Tetragonal Fr3ScF6 from first principles

This crystal was derived from Fr3LuF6 (I4/m; itself a constructed crystal) by replacing Lu by Sc.

r2SCAN: meta-GGA DFT (our DFT code), gave the structure
HSE06: hybrid DFT (VASP), at the r2SCAN geometry
PBEsol: plane-wave DFT (our DFT code), relaxed for itself
PET-MAD-S 1.6+D3(BJ): machine-learned potential, relaxed for itself

Computing times, on virtual CPUs of a shared AMD EPYC server
Method | k-points | One run
r2SCAN (our DFT code) | 5×5×5 | 61 s on 1 CPU
PBEsol (our DFT code) | 5×5×5 | 35 s on 1 CPU
r2SCAN+D3(BJ) (our DFT code) | 5×5×5 | 31 s on 1 CPU
HSE06 (VASP) | 3×3×3 | not given
HSE12s (VASP) | 3×3×3 | not given
HSE06+BSE (VASP) | 4×4×4 | not given
PET-MAD-S 1.6+D3(BJ) | n/a | under 1 s on 1 CPU
One run is the wall time to compute the 10-atom cell from scratch, at fixed geometry with those k-points, plus any analysis of its bands, orbitals and charges, which differs between methods. The time of a method with +BSE in its name includes its semilocal bands and screening, but not the run whose gap it borrows.

The crystal is tetragonal (I4/m). Its primitive cell in extended XYZ format, in Å:
10
Lattice="-3.4045 3.4045 4.9896 3.4045 -3.4045 4.9896 3.4045 3.4045 -4.9896" pbc="T T T"
F 0 0 2.957
F 0 0 7.022
F 1.608 2.474 0
F 1.797 0.931 4.99
F 4.335 1.608 0
F -0.931 1.797 4.99
Sc 0 0 4.99
Fr 0 0 0
Fr 0 3.404 2.495
Fr 3.404 0 2.495

Sc has 6 F at 2.02 to 2.03 Å.

Property | r2SCAN | HSE06 | PBEsol | PET-MAD-S 1.6+D3(BJ)
Band gap (eV) | 6.54 | 7.67 | 5.70 | n/a
Formation energy (eV/atom) | −3.500 | n/a | −3.238 | −3.493
Volume per atom (Å³) | 23.13 | n/a | 22.58 | 23.86
Mean static permittivity | 9.3 | n/a | 11.1 | n/a
Harmonic-mean electron mass (m_e) | 0.400 | n/a | 0.386 | n/a
Long-wavelength refractive index | 1.54 | n/a | 1.59 | n/a
Highest TO phonon at Γ (cm⁻¹) | 490 | n/a | 482 | 460

In r2SCAN the gap is indirect; the valence edge is mainly F p; the conduction edge is mainly Fr s. Excitons were added by the Bethe-Salpeter equation (HSE06+BSE, in VASP), on PBEsol bands moved rigidly to the gap of HSE06. In tests, such excitons' binding energies lay up to 35% above those of published calculations. The ions are held still. In a polar crystal their screening weakens the real binding, at times severalfold if it is well under 1 eV. The equation's k-mesh and limited bands can put its refractive index 5% off, or 10% near the absorption edge. HSE06's gap is often 1 to 3 eV too narrow in a wide-gap crystal, and about 1 eV in a thin film, which puts the excitons too low by as much, and an index up to 15% too high. In HSE06+BSE, the lowest direct exciton's binding energy is 1.73 eV, the lowest bright exciton's energy is 6.39 eV and the mean refractive index at 589 nm is 1.61. The binding energy counts from the smallest direct gap, and that exciton is dark or weak.

At 0 K, r2SCAN finds no imaginary vibration at the zone centre, though PBEsol finds a vibration that is very soft or unstable.